Relaxed structures: amorphous In77Sn18Zr5 oxide

A learned potential made each cell by melting and quenching, and DFT then relaxed it at 0 K.

A cell of the glass, with its volume free (In30O63Sn7Zr2), relaxed in r2SCAN+rVV10:
102
Lattice="11.0969 0 0 0 11.0969 0 0 0 11.0969" pbc="T T T"
In 3.029 8.882 0.042
O 7.615 4.626 0.086
O 9.513 2.337 0.226
O 10.573 5.744 0.178
O 1.012 2.945 0.44
O 6.465 1.644 0.464
O 4.741 3.977 0.458
O 8.186 7.544 0.597
O 3.56 1.518 0.769
O 5.204 9.677 0.941
In 8.324 0.895 1.107
O 3.159 7.083 1.125
In 10.378 3.919 1.378
O 5.771 6.44 1.396
In 1.696 1.049 1.631
O 10.733 8.989 1.573
In 6.666 8.368 1.742
O 2.385 9.992 1.805
In 9.792 7.23 1.911
In 5.045 2.517 2.03
Sn 7.105 5.058 1.996
O 9.027 5.293 2.404
O 6.956 3.225 2.79
In 4.065 6.44 2.835
In 4.129 10.056 2.859
O 8.322 0.469 3.066
O 0.506 0.454 3.192
O 5.065 0.801 3.189
O 10.187 2.953 3.196
O 4.54 4.321 3.221
O 8.156 8.26 3.243
O 2.096 2.591 3.252
In 0.618 9.526 3.312
O 5.038 8.209 3.41
O 10.738 6.696 3.707
O 6.768 5.848 3.877
O 2.586 5.856 4.131
In 8.441 2.298 4.162
Sn 2.9 3.932 4.4
In 8.428 9.977 4.413
In 0.424 2.05 4.518
O 1.714 8.31 4.521
In 8.856 6.117 4.655
O 3.619 10.47 4.871
In 6.122 4.112 4.968
O 10.355 9.836 5.035
O 6.502 9.998 5.137
Sn 5.269 0.523 5.204
O 6.708 1.886 5.324
Zr 0.918 6.535 5.318
In 5.879 7.888 5.296
O 4.283 2.934 5.433
O 8.364 4.17 5.412
O 1.111 4.241 5.505
O 9.67 1.705 5.866
O 7.657 7.207 6.093
O 5.104 5.942 6.181
In 2.774 9.032 6.164
O 10.25 6.803 6.255
O 1.235 1.621 6.462
In 10.725 11.083 6.719
O 2.211 7.101 6.854
O 4.697 8.605 6.888
O 4.431 0.827 7.098
O 6.397 3.695 7.171
In 8.675 3.197 7.331
O 8.731 10.026 7.312
O 1.405 10.054 7.348
Sn 4.677 2.793 7.456
Zr 1.097 3.539 7.494
In 9.076 7.961 7.498
O 3.115 4.021 7.627
In 6.709 5.824 7.602
In 3.653 6.095 7.899
In 2.602 0.383 8.164
O 0.614 5.351 8.162
O 8.448 5.045 8.423
O 10.498 2.96 8.483
In 5.516 8.864 8.743
O 10.327 0.257 8.849
O 7.758 1.975 8.82
O 7.23 7.581 8.772
Sn 8.248 0.04 8.929
O 1.826 2.107 9.088
O 5.338 5.166 9.127
O 6.356 10.628 9.246
O 4.685 2.287 9.407
O 10.059 7.675 9.362
O 4.103 7.608 9.552
O 3.598 10.354 9.654
Sn 0.732 6.408 9.805
O 2.508 5.313 10.043
Sn 11.028 1.798 10.06
In 6.472 3.318 10.074
In 8.538 6.266 10.123
O 1.272 8.274 10.243
In 2.967 3.229 10.569
In 10.683 9.532 10.634
In 5.025 0.384 10.68
O 8.73 10.487 10.806
In 4.423 5.989 10.882
O 0.676 0.215 11.054

A cell of the glass, with its volume free (In30O63Sn7Zr2), relaxed in r2SCAN+rVV10:
102
Lattice="11.0234 0 0 0 11.0234 0 0 0 11.0234" pbc="T T T"
O 7.725 4.509 0.177
O 7.346 7.536 0.201
O 9.614 9.738 0.346
In 5.613 8.667 0.427
O 4.302 10.329 0.505
In 5.788 3.282 0.583
Sn 3.469 5.892 0.673
O 9.299 1.554 0.801
O 1.396 1.89 0.9
O 10.833 4.395 0.879
In 0.088 0.207 0.966
O 9.843 6.915 1.236
O 1.768 6.869 1.299
O 7.171 10.039 1.442
O 1.811 10.117 1.503
Sn 8.616 8.499 1.614
In 3.402 1.009 1.737
O 4.668 7.142 1.7
O 3.175 4.234 1.82
In 8.105 5.49 2.021
O 5.643 2.004 2.233
In 1.026 3.51 2.275
O 8.258 3.486 2.732
O 7.234 7.35 2.774
Sn 9.23 1.737 2.868
O 5.992 4.836 2.884
In 0.212 6.574 2.869
O 10.67 0.386 3.041
In 6.185 10.98 3.023
O 2.343 2.086 3.277
In 2.445 9.369 3.328
O 4.11 10.808 3.339
O 9.448 8.738 3.468
Sn 5.17 6.669 3.566
O 9.364 5.959 3.698
Sn 6.575 3.078 3.843
O 1.215 4.969 3.812
O 7.619 1.219 3.939
O 10.551 2.82 3.995
In 3.283 3.886 3.994
O 1.149 7.914 4.106
O 3.955 8.222 4.126
O 6.567 9.477 4.396
In 1.021 1.383 4.726
Zr 7.985 7.904 4.749
O 4.901 2.654 4.814
O 3.832 5.683 4.753
In 9.515 4.417 5.03
O 1.407 10.375 5.013
O 6.224 6.863 5.216
In 10.771 9.11 5.388
In 4.761 9.643 5.435
O 7.549 3.762 5.493
In 2.214 6.755 5.693
O 2.469 2.935 5.765
O 8.801 9.243 6.074
O 3.642 0.289 6.248
O 8.526 6.387 6.158
In 6.634 5.404 6.633
O 0.386 7.476 6.58
O 0.396 1.734 6.732
Sn 4.228 2.178 6.678
O 10.697 4.535 6.706
O 3.174 8.402 6.716
O 5.822 9.209 7.136
In 2.141 10.19 7.178
Sn 1.312 3.59 7.307
O 5.268 3.866 7.353
O 2.373 5.359 7.352
O 0.106 10.167 7.488
In 10.017 6.351 7.592
O 5.663 1.253 7.819
In 7.661 9.434 7.863
O 3.01 2.783 8.324
O 7.714 4.685 8.314
O 5.607 6.478 8.318
Zr 10.563 1.056 8.428
In 7.008 2.739 8.387
In 4.486 8.258 8.357
In 4.017 5.005 8.644
O 8.8 7.844 8.717
O 8.982 2.286 8.897
O 8.926 10.762 8.862
O 3.323 10.123 8.962
O 0.46 2.922 9.152
In 10.379 9.181 9.349
O 9.952 5.559 9.538
In 4.904 0.429 9.69
In 7.571 6.177 9.718
O 6.421 9.894 9.745
O 0.525 0.07 9.917
O 0.964 8.061 9.859
O 2.298 5.057 10.185
O 6.624 1.784 10.33
In 2.217 2.909 10.332
O 3.915 7.667 10.332
In 9.589 3.605 10.407
O 4.944 4.893 10.604
In 7.956 0.168 10.744
In 2.48 9.228 10.741
In 0.425 6.231 10.799
O 4.001 1.985 10.931

A cell of the glass, with its volume free (In30O63Sn7Zr2), relaxed in r2SCAN+rVV10:
102
Lattice="11.0369 0 0 0 11.0369 0 0 0 11.0369" pbc="T T T"
In 0.336 7.952 0.03
O 6.582 5.383 0.136
In 8.165 8.586 0.146
O 9.61 4.354 0.409
In 3.51 2.16 0.68
Sn 9.12 2.387 0.806
O 7.311 1.212 0.989
O 1.795 9.338 1.083
O 9.992 9.318 1.092
O 3.812 6.412 1.237
O 1.154 6.55 1.282
In 0.424 10.905 1.611
O 4.804 3.477 1.694
In 7.974 5.41 1.75
O 4.498 9.186 1.683
O 4.795 0.842 2.112
O 7.967 7.618 2.127
O 2.005 1.188 2.184
O 7.939 3.379 2.184
O 10.137 1.52 2.301
Sn 6.249 2.293 2.376
In 2.898 8.071 2.428
O 2.205 4.115 2.764
In 5.938 10.02 2.876
O 10.567 4.21 2.98
In 4.068 5.044 3.034
O 6.069 5.653 3.029
O 7.966 10.326 2.959
Sn 9.399 8.791 3.069
In 0.846 2.611 3.311
In 0.915 5.755 3.291
O 11.009 7.634 3.566
O 10.693 10.305 3.645
In 3.276 0.559 3.719
O 8.511 5.605 3.894
O 2.766 6.65 3.888
In 9.093 0.806 4.04
Zr 6.924 6.974 4.24
O 5.478 8.358 4.172
O 2.61 9.561 4.231
O 6.874 2.154 4.338
O 5.038 10.97 4.569
Sn 9.598 4.187 4.735
O 4.418 3.881 4.772
O 8.536 8.255 4.853
O 2.017 1.712 4.993
O 10.328 2.276 4.968
In 0.859 8.72 5.077
O 0.186 5.108 5.47
In 6.276 3.902 5.653
In 4.247 9.285 5.655
O 8.333 0.209 5.851
O 6.434 6.074 5.963
In 6.351 0.796 6.111
In 3.177 3.131 6.265
O 8.318 3.943 6.27
O 10.889 9.911 6.459
In 0.98 0.672 6.591
In 8.832 9.411 6.552
O 4.538 1.622 6.675
O 1.327 7.504 6.772
O 5.864 9.948 6.918
O 2.483 4.898 7.168
O 2.698 10.402 7.189
Sn 0.644 5.68 7.345
O 4.133 7.952 7.26
O 5.299 4.133 7.527
In 7.743 6.185 7.569
In 4.233 5.91 7.657
O 2.122 2.058 7.836
O 9.818 6.316 7.849
O 7.092 1.683 7.912
In 8.922 2.685 7.919
O 7.756 8.282 7.855
O 10.553 1.192 8.054
In 2.165 8.681 8.265
In 3.888 0.939 8.494
O 10.769 3.894 8.52
Zr 5.805 8.782 8.52
O 5.936 6.671 8.765
O 8.014 4.569 8.914
In 0.902 2.336 9.496
In 5.992 4.047 9.543
O 0.865 6.133 9.525
O 0.511 9.273 9.456
O 5.189 10.569 9.508
In 10.11 10.797 9.499
Sn 9.823 5.33 9.714
O 4.027 5.301 9.799
O 3.641 8.231 9.812
O 8.184 10.199 9.816
In 6.85 0.887 9.921
O 8.671 2.055 9.947
O 5.109 2.24 10.06
O 2.78 0.676 10.329
O 9.437 7.03 10.699
O 6.201 8.417 10.691
Sn 5.131 6.729 10.808
O 10.923 1.067 10.923
O 1.97 3.342 10.93
In 2.266 5.35 11.024
In 3.651 9.959 11.03

A cell of the glass, with its volume free (In30O63Sn7Zr2), relaxed in r2SCAN+rVV10:
102
Lattice="11.0345 0 0 0 11.0345 0 0 0 11.0345" pbc="T T T"
In 7.529 7.221 0.407
O 0.936 7.972 0.372
O 8.224 0.81 0.548
O 2.193 0.534 0.639
O 9.517 6.558 0.572
In 4.8 9.565 0.649
O 10.9 10.506 0.828
O 5.269 0.502 0.86
O 10.584 2.85 0.853
In 5.183 4.839 0.876
In 3.691 1.897 1.058
In 8.202 2.824 1.138
O 8.669 9.153 1.083
Zr 10.605 4.958 1.348
Sn 2.468 7.102 1.444
O 6.139 8.296 1.479
In 0.583 1.262 1.826
O 1.469 5.312 1.928
In 10.46 8.383 1.94
O 3.477 8.76 1.985
O 6.85 5.79 2.053
O 4.746 3.318 2.328
O 9.104 4.021 2.54
O 3.988 6.055 2.502
In 8.261 10.822 2.491
O 2.141 2.446 2.703
O 7.39 1.805 3.039
O 10.163 6.453 2.969
O 1.304 7.932 2.993
O 10.012 1.17 3.239
In 5.616 7.248 3.203
In 2.911 4.384 3.252
In 8.372 5.593 3.733
O 9.804 9.528 3.687
O 1.327 10.941 3.659
In 2.709 9.395 3.791
In 5.739 2.69 4.026
O 7.161 9.876 3.978
O 4.088 0.18 4.115
In 8.901 2.692 4.378
O 4.648 8.608 4.481
In 2.575 1.526 4.603
In 0.598 6.739 4.554
O 7.191 7.019 4.741
O 3.833 3.219 4.822
O 7.072 4.092 4.813
Sn 10.696 0.014 4.857
O 1.752 5.076 4.961
O 9.744 4.441 5.105
In 8.633 8.64 5.229
Zr 5.662 10.439 5.173
O 4.494 5.867 5.548
O 1.891 8.307 5.567
O 9.067 1.064 5.669
O 9.85 6.972 5.677
O 5.931 1.387 5.843
O 0.94 1.289 5.861
In 6.445 5.542 6.29
In 3.919 7.749 6.265
In 3.134 4.482 6.448
O 10.362 9.786 6.404
O 7.477 9.665 6.67
O 4.753 9.809 6.819
Sn 10.009 5.266 6.918
O 3.211 2.412 7.189
In 0.862 8.735 7.449
Sn 5.192 2.153 7.547
O 5.828 7.213 7.541
In 8.574 0.618 7.576
O 10.817 3.637 7.71
O 8.108 5.206 7.664
O 5.597 4.113 7.792
In 1.253 1.613 7.868
O 0.092 6.692 7.918
O 2.945 8.122 8.073
O 3.121 5.389 8.272
O 7.194 2.146 8.431
Sn 6.985 8.695 8.37
O 1.768 10.676 8.51
In 3.809 10.068 8.608
O 4.821 0.846 8.995
O 10.078 1.003 9
Sn 7.135 4.207 9.233
In 4.379 6.873 9.198
O 7.619 10.532 9.17
O 10.868 9.161 9.399
O 8.347 7.791 9.495
O 1.469 2.562 9.648
In 10.472 3.048 9.721
O 5.464 8.807 9.662
In 2.288 4.482 9.915
In 10.516 7.067 9.85
O 6.186 5.807 10.202
In 6.493 1.043 10.282
O 8.786 4.08 10.367
O 0.36 5.131 10.429
O 3.165 9.29 10.435
In 9.329 10.369 10.414
Sn 1.369 10.021 10.581
O 6.461 3.116 10.946
O 3.803 3.566 10.919
O 3.422 6.249 10.926

A cell of the glass, with its volume free (In30O63Sn7Zr2), relaxed in r2SCAN+rVV10:
102
Lattice="11.0561 0 0 0 11.0561 0 0 0 11.0561" pbc="T T T"
O 8.71 2.259 0.028
In 9.16 6.675 0.045
Zr 1.631 0.94 0.105
O 3.678 0.199 0.269
In 10.923 9.257 0.394
In 8.505 0.23 0.503
O 5.903 2.925 0.554
O 2.983 2.697 0.732
O 8.523 4.781 0.767
O 6.463 10.996 0.848
In 10.284 3.408 0.998
O 2.942 7.246 0.955
O 8.038 8.2 0.962
Zr 3.024 9.358 1.289
In 4.873 1.231 1.656
O 0.698 4.705 1.655
O 10.638 7.561 1.659
In 6.239 9.011 1.671
O 1.416 10.604 1.725
O 0.681 1.972 1.903
In 4.708 5.775 1.901
O 9.67 10.34 1.99
In 7.32 3.338 2.065
In 1.402 6.573 2.329
Sn 2.066 3.398 2.508
O 4.476 10.124 2.593
O 9.133 2.774 2.786
O 3.068 5.107 2.886
O 5.514 7.362 2.913
In 9.036 8.467 2.896
In 11.035 0.415 3.109
O 2.359 8.436 3.142
O 6.095 4.633 3.163
O 6.261 1.678 3.303
O 3.624 2.144 3.325
O 7.293 9.595 3.434
O 8.377 6.798 4.073
In 4.284 8.514 4.133
O 1.268 3.367 4.364
O 0.76 6.577 4.354
O 1.341 10.798 4.53
In 5.219 3.211 4.579
In 6.523 11.043 4.601
In 3.194 0.669 4.741
O 10.159 8.836 4.695
In 9.053 2.776 4.847
In 6.494 6.111 4.783
O 10.078 1.003 4.925
In 1.207 8.663 5.028
O 4.645 10.308 5.322
Sn 0.805 4.95 5.447
O 7.189 3.204 5.579
O 4.872 4.986 5.648
O 9.966 4.372 5.716
O 5.851 7.929 5.68
Sn 9.319 7.343 5.758
O 3.076 8.08 5.832
O 4.729 1.898 6.204
O 7.286 0.46 6.469
Sn 0.263 0.637 6.474
O 2.203 1.226 6.463
O 7.862 5.992 6.569
O 10.765 6.53 6.839
O 0.749 9.738 6.877
Sn 4.561 8.677 7.044
O 1.912 4.969 7.073
O 8.616 8.422 7.304
In 6.537 2.362 7.421
O 11.028 2.423 7.535
In 4.011 4.979 7.541
In 9.268 4.779 7.683
O 9.811 0.158 7.795
Sn 8.08 10.248 7.77
Sn 3.611 1.189 7.885
In 7.002 7.152 8.103
O 3.798 10.175 8.134
O 4.896 6.909 8.162
O 6.258 9.199 8.227
O 3.294 3.043 8.512
O 8.309 3.052 8.484
O 2.426 7.77 8.642
In 1.761 9.734 8.634
In 1.296 3.595 8.736
O 5.72 4.033 8.674
In 0.732 6.666 8.706
O 5.374 1.226 8.879
O 1.961 0.77 9.11
In 9.877 1.69 9.242
O 10.748 4.942 9.166
O 8.072 5.935 9.373
O 2.819 5.223 9.578
O 7.78 10.847 9.621
O 10.489 7.822 9.941
In 5.564 10.504 9.944
In 3.839 7.024 10.101
In 7.279 4.055 10.155
O 0.439 2.612 10.406
In 4.213 3.716 10.37
O 10.594 0.146 10.672
O 1.79 9.572 10.663
O 5.24 5.553 11.005
O 4.844 8.781 11.007

A cell of the glass, with its volume free (In30O63Sn7Zr2), relaxed in r2SCAN+rVV10:
102
Lattice="10.9848 0 0 0 10.9848 0 0 0 10.9848" pbc="T T T"
O 9.284 5.659 0.101
In 4.85 3.898 0.182
O 10.682 9.7 0.225
In 8.286 3.747 0.286
O 0.794 4.048 0.505
O 5.447 7.601 0.655
Sn 1.721 2.197 0.758
O 5.726 10.441 0.775
O 6.573 5.083 1.01
O 2.833 8.192 0.992
O 0.458 6.548 1.236
In 9.562 0.247 1.297
O 3.545 5.518 1.252
In 3.685 10.054 1.416
Zr 6.455 1.277 1.472
O 8.345 1.996 1.515
O 8.195 7.692 1.498
In 0.668 8.6 1.671
O 2.558 0.67 1.805
O 0.103 1.682 2.019
O 5.414 3.02 2.043
In 6.714 8.963 2.249
O 8.718 4.286 2.284
In 1.652 5.037 2.298
O 7.738 10.794 2.45
O 2.462 3.145 2.54
In 9.547 6.21 2.496
In 4.18 7.151 2.535
O 10.426 10.238 2.916
O 4.735 9.105 3.112
O 5.418 0.796 3.235
In 9.919 2.906 3.222
In 6.662 4.523 3.162
O 2.004 9.339 3.168
In 1.165 0.363 3.465
O 10.691 7.671 3.549
In 3.989 2.279 3.631
O 0.035 4.681 3.702
O 2.492 6.449 3.697
O 8.105 5.836 4.041
O 5.447 6.296 4.057
O 7.456 8.751 4.175
In 7.131 0.507 4.412
O 8.323 2.333 4.495
In 9.524 9.275 4.528
O 5.397 3.515 4.65
O 2.879 0.714 4.746
Zr 1.433 8.085 4.759
O 0.115 1.676 4.977
In 4.196 9.961 5.237
Sn 7.233 7.036 5.294
In 3.782 5.961 5.374
O 0.58 9.771 5.537
In 0.504 4.831 5.747
O 3.266 8.1 5.71
O 8.686 10.881 5.751
O 5.947 10.741 5.897
O 2.478 4.407 5.973
O 8.879 7.973 6.125
Sn 9.405 1.799 6.158
O 0.636 6.859 6.207
In 1.456 0.552 6.505
In 6.048 3.566 6.587
O 7.308 5.362 6.662
O 6.127 7.963 6.692
O 10.135 3.671 6.805
O 4.689 5.255 7.053
O 7.701 2.354 7.215
In 7.367 9.676 7.159
O 3.231 10.524 7.24
In 10.38 7.975 7.565
O 10.501 0.988 7.712
O 2.123 2.05 7.853
O 4.846 2.688 8.038
In 3.132 4.042 8.039
In 8.74 4.767 8.085
In 5.877 6.485 8.224
O 0.733 9.476 8.341
O 9.103 9.475 8.345
In 2.665 8.985 8.567
O 6.24 10.858 8.647
O 10.066 6.275 8.675
In 3.844 1.038 8.803
In 0.251 2.687 8.81
O 1.19 4.516 8.83
O 4.322 7.847 9.034
In 7.475 1.527 9.103
O 7.127 5.221 9.418
O 7.053 7.919 9.439
Sn 10.398 10.6 9.403
O 9.192 3.173 9.451
O 4.235 5.191 9.632
O 1.738 7.072 9.7
In 5.63 9.361 9.964
O 3.607 10.299 10.047
O 8.771 0.419 10.298
O 0.62 1.209 10.258
Sn 0.265 5.721 10.266
O 3.363 2.449 10.546
Sn 3.51 6.793 10.623
O 6.438 2.433 10.656
Sn 7.41 6.644 10.954
